Relaxed structures from a DFT study of adsorbed atomic Se on the (111) surface of Cu (Fm-3m); unreconstructed, with the B step (close-packed, with a triangular microfacet), on the vicinal (332) surface with terraces 11.7 Å wide, one Se per 7.6 Å of step

They can include metastable forms, forms that only their symmetry keeps from distorting, and reference structures, such as a clean host or a free molecule. Many lattices were held, and may come from another functional.

A slab (81 Cu and 1 Se atoms), relaxed in PBEsol with the first 39 atoms held:
82
Lattice="7.5721 0 0 0 11.8387 0 0 0 23.9" pbc="T T F"
Cu 1.262 7.534 5.503
Cu 3.786 7.534 5.503
Cu 6.31 7.534 5.503
Cu 0 9.686 5.884
Cu 2.524 9.686 5.884
Cu 5.048 9.686 5.884
Cu 1.262 0 6.264
Cu 3.786 0 6.264
Cu 6.31 0 6.264
Cu 0 2.152 6.645
Cu 2.524 2.152 6.645
Cu 5.048 2.152 6.645
Cu 1.262 4.305 7.025
Cu 3.786 4.305 7.025
Cu 6.31 4.305 7.025
Cu 0 6.457 7.406
Cu 2.524 6.457 7.406
Cu 5.048 6.457 7.406
Cu 1.262 8.61 7.786
Cu 3.786 8.61 7.786
Cu 6.31 8.61 7.786
Cu 0 10.762 8.167
Cu 2.524 10.762 8.167
Cu 5.048 10.762 8.167
Cu 1.262 1.076 8.547
Cu 3.786 1.076 8.547
Cu 6.31 1.076 8.547
Cu 0 3.229 8.928
Cu 2.524 3.229 8.928
Cu 5.048 3.229 8.928
Cu 1.262 5.381 9.308
Cu 3.786 5.381 9.308
Cu 6.31 5.381 9.308
Cu 0 7.534 9.689
Cu 2.524 7.534 9.689
Cu 5.048 7.534 9.689
Cu 1.262 9.686 10.069
Cu 3.786 9.686 10.069
Cu 6.31 9.686 10.069
Cu 0.003 0 10.439
Cu 2.521 0 10.439
Cu 5.048 11.835 10.434
Cu 1.262 2.158 10.803
Cu 3.789 2.151 10.81
Cu 6.307 2.151 10.81
Cu 0.002 4.313 11.185
Cu 2.522 4.313 11.185
Cu 5.048 4.312 11.183
Cu 1.262 6.465 11.594
Cu 3.786 6.45 11.578
Cu 6.31 6.45 11.578
Cu 2.526 8.603 11.97
Cu 5.048 8.597 11.958
Cu 7.57 8.603 11.97
Cu 1.262 10.752 12.344
Cu 3.78 10.754 12.328
Cu 6.316 10.754 12.328
Cu 0.008 1.072 12.698
Cu 2.516 1.072 12.698
Cu 5.048 1.062 12.708
Cu 3.789 3.245 13.047
Cu 6.307 3.245 13.047
Cu 1.262 3.245 13.053
Cu 0 5.434 13.502
Cu 2.524 5.434 13.502
Cu 5.048 5.425 13.497
Cu 1.262 7.541 13.89
Cu 3.799 7.534 13.859
Cu 6.297 7.534 13.859
Cu 5.048 9.687 14.194
Cu 2.584 9.658 14.252
Cu 7.512 9.658 14.252
Cu 3.797 0.007 14.595
Cu 6.299 0.007 14.595
Cu 1.262 0.068 14.643
Cu 5.048 2.138 14.948
Cu 2.533 2.163 14.936
Cu 7.563 2.163 14.936
Cu 3.79 4.253 15.249
Cu 6.306 4.253 15.249
Cu 1.262 4.259 15.254
Se 1.262 10.1 16.117

A slab (81 Cu and 1 Se atoms), relaxed in PBEsol with the first 39 atoms held:
82
Lattice="7.5721 0 0 0 11.8387 0 0 0 23.9" pbc="T T F"
Cu 1.262 7.534 5.503
Cu 3.786 7.534 5.503
Cu 6.31 7.534 5.503
Cu 0 9.686 5.884
Cu 2.524 9.686 5.884
Cu 5.048 9.686 5.884
Cu 1.262 0 6.264
Cu 3.786 0 6.264
Cu 6.31 0 6.264
Cu 0 2.152 6.645
Cu 2.524 2.152 6.645
Cu 5.048 2.152 6.645
Cu 1.262 4.305 7.025
Cu 3.786 4.305 7.025
Cu 6.31 4.305 7.025
Cu 0 6.457 7.406
Cu 2.524 6.457 7.406
Cu 5.048 6.457 7.406
Cu 1.262 8.61 7.786
Cu 3.786 8.61 7.786
Cu 6.31 8.61 7.786
Cu 0 10.762 8.167
Cu 2.524 10.762 8.167
Cu 5.048 10.762 8.167
Cu 1.262 1.076 8.547
Cu 3.786 1.076 8.547
Cu 6.31 1.076 8.547
Cu 0 3.229 8.928
Cu 2.524 3.229 8.928
Cu 5.048 3.229 8.928
Cu 1.262 5.381 9.308
Cu 3.786 5.381 9.308
Cu 6.31 5.381 9.308
Cu 0 7.534 9.689
Cu 2.524 7.534 9.689
Cu 5.048 7.534 9.689
Cu 1.262 9.686 10.069
Cu 3.786 9.686 10.069
Cu 6.31 9.686 10.069
Cu 0 11.837 10.431
Cu 2.526 11.836 10.439
Cu 5.046 11.836 10.439
Cu 3.786 2.148 10.812
Cu 1.262 2.152 10.803
Cu 6.31 2.152 10.803
Cu 0 4.306 11.185
Cu 2.522 4.308 11.185
Cu 5.05 4.308 11.185
Cu 1.262 6.445 11.573
Cu 6.311 6.445 11.573
Cu 3.786 6.454 11.575
Cu 0 8.599 11.972
Cu 2.518 8.599 11.967
Cu 5.054 8.599 11.967
Cu 1.257 10.757 12.336
Cu 3.786 10.755 12.342
Cu 6.315 10.757 12.336
Cu 0 1.066 12.697
Cu 2.512 1.071 12.704
Cu 5.06 1.071 12.704
Cu 3.786 3.25 13.047
Cu 1.261 3.234 13.057
Cu 6.311 3.234 13.057
Cu 0 5.421 13.491
Cu 2.527 5.43 13.491
Cu 5.045 5.43 13.491
Cu 1.274 7.522 13.858
Cu 3.786 7.549 13.872
Cu 6.299 7.522 13.858
Cu 0 9.604 14.238
Cu 2.533 9.686 14.228
Cu 5.039 9.686 14.228
Cu 1.326 0.04 14.635
Cu 3.786 0.019 14.571
Cu 6.246 0.04 14.635
Cu 2.538 2.17 14.944
Cu 5.034 2.17 14.944
Cu 0 2.155 14.952
Cu 1.264 4.264 15.25
Cu 6.308 4.264 15.25
Cu 3.786 4.277 15.252
Se 0 10.81 16.224

A slab (81 Cu and 1 Se atoms), relaxed in PBEsol with the first 39 atoms held:
82
Lattice="7.5721 0 0 0 11.8387 0 0 0 23.9" pbc="T T F"
Cu 1.262 7.534 5.503
Cu 3.786 7.534 5.503
Cu 6.31 7.534 5.503
Cu 0 9.686 5.884
Cu 2.524 9.686 5.884
Cu 5.048 9.686 5.884
Cu 1.262 0 6.264
Cu 3.786 0 6.264
Cu 6.31 0 6.264
Cu 0 2.152 6.645
Cu 2.524 2.152 6.645
Cu 5.048 2.152 6.645
Cu 1.262 4.305 7.025
Cu 3.786 4.305 7.025
Cu 6.31 4.305 7.025
Cu 0 6.457 7.406
Cu 2.524 6.457 7.406
Cu 5.048 6.457 7.406
Cu 1.262 8.61 7.786
Cu 3.786 8.61 7.786
Cu 6.31 8.61 7.786
Cu 0 10.762 8.167
Cu 2.524 10.762 8.167
Cu 5.048 10.762 8.167
Cu 1.262 1.076 8.547
Cu 3.786 1.076 8.547
Cu 6.31 1.076 8.547
Cu 0 3.229 8.928
Cu 2.524 3.229 8.928
Cu 5.048 3.229 8.928
Cu 1.262 5.381 9.308
Cu 3.786 5.381 9.308
Cu 6.31 5.381 9.308
Cu 0 7.534 9.689
Cu 2.524 7.534 9.689
Cu 5.048 7.534 9.689
Cu 1.262 9.686 10.069
Cu 3.786 9.686 10.069
Cu 6.31 9.686 10.069
Cu 0 11.834 10.434
Cu 2.523 11.837 10.436
Cu 5.05 11.837 10.436
Cu 1.262 2.15 10.807
Cu 3.786 2.156 10.814
Cu 6.31 2.15 10.807
Cu 0 4.305 11.186
Cu 2.521 4.312 11.187
Cu 5.051 4.312 11.187
Cu 1.267 6.465 11.569
Cu 3.786 6.462 11.576
Cu 6.305 6.465 11.569
Cu 0 8.59 11.981
Cu 2.506 8.586 11.981
Cu 5.066 8.586 11.981
Cu 1.264 10.754 12.328
Cu 3.786 10.751 12.317
Cu 6.308 10.754 12.328
Cu 0 1.071 12.694
Cu 2.527 1.071 12.694
Cu 5.045 1.071 12.694
Cu 1.267 3.237 13.064
Cu 3.786 3.238 13.06
Cu 6.305 3.237 13.064
Cu 0 5.404 13.398
Cu 2.543 5.432 13.471
Cu 5.029 5.432 13.471
Cu 3.786 7.574 13.868
Cu 1.279 7.563 13.954
Cu 6.293 7.563 13.954
Cu 0 9.731 14.222
Cu 2.527 9.721 14.216
Cu 5.045 9.721 14.216
Cu 1.263 0.016 14.589
Cu 3.786 0.021 14.582
Cu 6.309 0.016 14.589
Cu 0 2.15 14.942
Cu 2.508 2.156 14.948
Cu 5.064 2.156 14.948
Cu 3.786 4.244 15.244
Cu 1.285 4.297 15.293
Cu 6.287 4.297 15.293
Se 0 6.318 15.705

A slab (81 Cu and 1 Se atoms), relaxed in PBEsol with the first 39 atoms held:
82
Lattice="7.5721 0 0 0 11.8387 0 0 0 23.9" pbc="T T F"
Cu 1.262 7.534 5.503
Cu 3.786 7.534 5.503
Cu 6.31 7.534 5.503
Cu 0 9.686 5.884
Cu 2.524 9.686 5.884
Cu 5.048 9.686 5.884
Cu 1.262 0 6.264
Cu 3.786 0 6.264
Cu 6.31 0 6.264
Cu 0 2.152 6.645
Cu 2.524 2.152 6.645
Cu 5.048 2.152 6.645
Cu 1.262 4.305 7.025
Cu 3.786 4.305 7.025
Cu 6.31 4.305 7.025
Cu 0 6.457 7.406
Cu 2.524 6.457 7.406
Cu 5.048 6.457 7.406
Cu 1.262 8.61 7.786
Cu 3.786 8.61 7.786
Cu 6.31 8.61 7.786
Cu 0 10.762 8.167
Cu 2.524 10.762 8.167
Cu 5.048 10.762 8.167
Cu 1.262 1.076 8.547
Cu 3.786 1.076 8.547
Cu 6.31 1.076 8.547
Cu 0 3.229 8.928
Cu 2.524 3.229 8.928
Cu 5.048 3.229 8.928
Cu 1.262 5.381 9.308
Cu 3.786 5.381 9.308
Cu 6.31 5.381 9.308
Cu 0 7.534 9.689
Cu 2.524 7.534 9.689
Cu 5.048 7.534 9.689
Cu 1.262 9.686 10.069
Cu 3.786 9.686 10.069
Cu 6.31 9.686 10.069
Cu 0.001 0.004 10.431
Cu 2.523 0.004 10.431
Cu 5.048 0.005 10.43
Cu 1.262 2.165 10.807
Cu 3.787 2.167 10.812
Cu 6.309 2.167 10.812
Cu 0.002 4.327 11.213
Cu 2.522 4.327 11.213
Cu 5.048 4.32 11.192
Cu 1.262 6.462 11.588
Cu 3.78 6.456 11.6
Cu 6.317 6.456 11.6
Cu 2.529 8.611 11.945
Cu 7.567 8.611 11.945
Cu 5.048 8.596 11.968
Cu 1.262 10.757 12.321
Cu 3.792 10.767 12.313
Cu 6.304 10.767 12.313
Cu 2.527 1.071 12.683
Cu 5.048 1.091 12.69
Cu 7.569 1.071 12.683
Cu 1.262 3.235 13.067
Cu 3.778 3.257 13.072
Cu 6.318 3.257 13.072
Cu 5.048 5.438 13.513
Cu 2.527 5.453 13.548
Cu 7.569 5.453 13.548
Cu 1.262 7.68 13.834
Cu 3.796 7.589 13.883
Cu 6.3 7.589 13.883
Cu 5.048 9.715 14.213
Cu 2.542 9.751 14.209
Cu 7.554 9.751 14.209
Cu 1.262 -0.001 14.582
Cu 3.802 0.003 14.578
Cu 6.294 0.003 14.578
Cu 2.538 2.082 14.94
Cu 7.558 2.082 14.94
Cu 5.048 2.137 14.954
Cu 1.262 4.075 15.343
Cu 3.789 4.23 15.287
Cu 6.307 4.23 15.287
Se 1.262 6.319 15.698

A slab (81 Cu and 1 Se atoms), relaxed in PBEsol with the first 39 atoms held:
82
Lattice="7.5721 0 0 0 11.8387 0 0 0 23.9" pbc="T T F"
Cu 1.262 7.534 5.503
Cu 3.786 7.534 5.503
Cu 6.31 7.534 5.503
Cu 0 9.686 5.884
Cu 2.524 9.686 5.884
Cu 5.048 9.686 5.884
Cu 1.262 0 6.264
Cu 3.786 0 6.264
Cu 6.31 0 6.264
Cu 0 2.152 6.645
Cu 2.524 2.152 6.645
Cu 5.048 2.152 6.645
Cu 1.262 4.305 7.025
Cu 3.786 4.305 7.025
Cu 6.31 4.305 7.025
Cu 0 6.457 7.406
Cu 2.524 6.457 7.406
Cu 5.048 6.457 7.406
Cu 1.262 8.61 7.786
Cu 3.786 8.61 7.786
Cu 6.31 8.61 7.786
Cu 0 10.762 8.167
Cu 2.524 10.762 8.167
Cu 5.048 10.762 8.167
Cu 1.262 1.076 8.547
Cu 3.786 1.076 8.547
Cu 6.31 1.076 8.547
Cu 0 3.229 8.928
Cu 2.524 3.229 8.928
Cu 5.048 3.229 8.928
Cu 1.262 5.381 9.308
Cu 3.786 5.381 9.308
Cu 6.31 5.381 9.308
Cu 0 7.534 9.689
Cu 2.524 7.534 9.689
Cu 5.048 7.534 9.689
Cu 1.262 9.686 10.069
Cu 3.786 9.686 10.069
Cu 6.31 9.686 10.069
Cu 0 0.005 10.443
Cu 2.522 0.003 10.44
Cu 5.05 0.003 10.44
Cu 1.26 2.158 10.816
Cu 3.786 2.154 10.813
Cu 6.312 2.158 10.816
Cu 0 4.312 11.183
Cu 2.526 4.309 11.185
Cu 5.046 4.309 11.185
Cu 3.786 6.449 11.577
Cu 1.262 6.45 11.577
Cu 6.31 6.45 11.577
Cu 0 8.591 11.959
Cu 2.524 8.592 11.96
Cu 5.048 8.592 11.96
Cu 1.262 10.753 12.32
Cu 3.786 10.757 12.323
Cu 6.311 10.753 12.32
Cu 0 1.095 12.725
Cu 2.518 1.085 12.706
Cu 5.054 1.085 12.706
Cu 3.786 3.247 13.068
Cu 1.255 3.264 13.081
Cu 6.317 3.264 13.081
Cu 0 5.437 13.497
Cu 2.519 5.437 13.5
Cu 5.053 5.437 13.5
Cu 1.263 7.552 13.875
Cu 3.786 7.555 13.866
Cu 6.309 7.552 13.875
Cu 0 9.682 14.216
Cu 2.526 9.688 14.217
Cu 5.046 9.688 14.217
Cu 1.272 11.801 14.568
Cu 3.786 11.827 14.582
Cu 6.3 11.801 14.568
Cu 2.527 2.126 14.95
Cu 5.045 2.126 14.95
Cu 0 2.047 14.997
Cu 3.786 4.26 15.24
Cu 1.315 4.331 15.313
Cu 6.257 4.331 15.313
Se 0 3.344 16.94

A slab (81 Cu and 1 Se atoms), relaxed in PBEsol with the first 39 atoms held:
82
Lattice="7.5721 0 0 0 11.8387 0 0 0 23.9" pbc="T T F"
Cu 1.262 7.534 5.503
Cu 3.786 7.534 5.503
Cu 6.31 7.534 5.503
Cu 0 9.686 5.884
Cu 2.524 9.686 5.884
Cu 5.048 9.686 5.884
Cu 1.262 0 6.264
Cu 3.786 0 6.264
Cu 6.31 0 6.264
Cu 0 2.152 6.645
Cu 2.524 2.152 6.645
Cu 5.048 2.152 6.645
Cu 1.262 4.305 7.025
Cu 3.786 4.305 7.025
Cu 6.31 4.305 7.025
Cu 0 6.457 7.406
Cu 2.524 6.457 7.406
Cu 5.048 6.457 7.406
Cu 1.262 8.61 7.786
Cu 3.786 8.61 7.786
Cu 6.31 8.61 7.786
Cu 0 10.762 8.167
Cu 2.524 10.762 8.167
Cu 5.048 10.762 8.167
Cu 1.262 1.076 8.547
Cu 3.786 1.076 8.547
Cu 6.31 1.076 8.547
Cu 0 3.229 8.928
Cu 2.524 3.229 8.928
Cu 5.048 3.229 8.928
Cu 1.262 5.381 9.308
Cu 3.786 5.381 9.308
Cu 6.31 5.381 9.308
Cu 0 7.534 9.689
Cu 2.524 7.534 9.689
Cu 5.048 7.534 9.689
Cu 1.262 9.686 10.069
Cu 3.786 9.686 10.069
Cu 6.31 9.686 10.069
Cu 0.001 0.001 10.437
Cu 2.524 0.006 10.444
Cu 5.047 0.001 10.437
Cu 1.263 2.158 10.81
Cu 3.785 2.158 10.81
Cu 6.31 2.159 10.816
Cu 0 4.312 11.182
Cu 2.524 4.31 11.195
Cu 5.048 4.312 11.182
Cu 1.264 6.449 11.589
Cu 3.784 6.449 11.589
Cu 6.31 6.451 11.576
Cu 0.001 8.596 11.959
Cu 2.524 8.595 11.964
Cu 5.047 8.596 11.959
Cu 1.263 10.759 12.324
Cu 3.785 10.759 12.324
Cu 6.31 10.756 12.324
Cu 0.001 1.078 12.693
Cu 2.524 1.098 12.713
Cu 5.047 1.078 12.693
Cu 1.254 3.265 13.073
Cu 3.794 3.265 13.073
Cu 6.31 3.254 13.06
Cu 2.524 5.433 13.518
Cu 5.05 5.439 13.495
Cu 7.57 5.439 13.495
Cu 1.261 7.567 13.87
Cu 3.787 7.567 13.87
Cu 6.31 7.564 13.862
Cu 0.002 9.703 14.217
Cu 2.524 9.703 14.22
Cu 5.046 9.703 14.217
Cu 1.263 11.836 14.581
Cu 3.785 11.836 14.581
Cu 6.31 11.826 14.581
Cu 5.054 2.116 14.929
Cu 7.566 2.116 14.929
Cu 2.524 2.138 14.955
Cu 6.31 4.239 15.242
Cu 1.189 4.26 15.328
Cu 3.86 4.26 15.328
Se 2.524 4.905 17.001

A slab (81 Cu and 1 Se atoms), relaxed in PBEsol with the first 39 atoms held:
82
Lattice="7.5721 0 0 0 11.8387 0 0 0 23.9" pbc="T T F"
Cu 1.262 7.534 5.503
Cu 3.786 7.534 5.503
Cu 6.31 7.534 5.503
Cu 0 9.686 5.884
Cu 2.524 9.686 5.884
Cu 5.048 9.686 5.884
Cu 1.262 0 6.264
Cu 3.786 0 6.264
Cu 6.31 0 6.264
Cu 0 2.152 6.645
Cu 2.524 2.152 6.645
Cu 5.048 2.152 6.645
Cu 1.262 4.305 7.025
Cu 3.786 4.305 7.025
Cu 6.31 4.305 7.025
Cu 0 6.457 7.406
Cu 2.524 6.457 7.406
Cu 5.048 6.457 7.406
Cu 1.262 8.61 7.786
Cu 3.786 8.61 7.786
Cu 6.31 8.61 7.786
Cu 0 10.762 8.167
Cu 2.524 10.762 8.167
Cu 5.048 10.762 8.167
Cu 1.262 1.076 8.547
Cu 3.786 1.076 8.547
Cu 6.31 1.076 8.547
Cu 0 3.229 8.928
Cu 2.524 3.229 8.928
Cu 5.048 3.229 8.928
Cu 1.262 5.381 9.308
Cu 3.786 5.381 9.308
Cu 6.31 5.381 9.308
Cu 0 7.534 9.689
Cu 2.524 7.534 9.689
Cu 5.048 7.534 9.689
Cu 1.262 9.686 10.069
Cu 3.786 9.686 10.069
Cu 6.31 9.686 10.069
Cu 0.002 0.003 10.429
Cu 2.522 0.003 10.429
Cu 5.048 11.837 10.431
Cu 1.262 2.156 10.81
Cu 3.785 2.155 10.808
Cu 6.311 2.155 10.808
Cu 0 4.315 11.179
Cu 2.524 4.315 11.179
Cu 5.048 4.323 11.183
Cu 1.262 6.47 11.61
Cu 3.782 6.464 11.584
Cu 6.314 6.464 11.584
Cu 0.005 8.606 11.97
Cu 2.519 8.606 11.97
Cu 5.048 8.605 11.971
Cu 1.262 10.756 12.325
Cu 3.777 10.765 12.323
Cu 6.319 10.765 12.323
Cu 0.005 1.072 12.7
Cu 2.519 1.072 12.7
Cu 5.048 1.088 12.682
Cu 1.262 3.247 13.05
Cu 3.787 3.249 13.046
Cu 6.309 3.249 13.046
Cu 2.532 5.425 13.485
Cu 5.048 5.442 13.497
Cu 7.564 5.425 13.485
Cu 1.262 7.499 13.939
Cu 3.799 7.559 13.877
Cu 6.298 7.559 13.877
Cu 5.048 9.732 14.199
Cu 2.6 9.752 14.248
Cu 7.496 9.752 14.248
Cu 1.262 0.019 14.606
Cu 3.803 0.046 14.579
Cu 6.294 0.046 14.579
Cu 0.002 2.149 14.947
Cu 2.522 2.149 14.947
Cu 5.048 2.16 14.943
Cu 1.262 4.262 15.244
Cu 3.785 4.26 15.243
Cu 6.311 4.26 15.243
Se 1.262 8.815 15.89
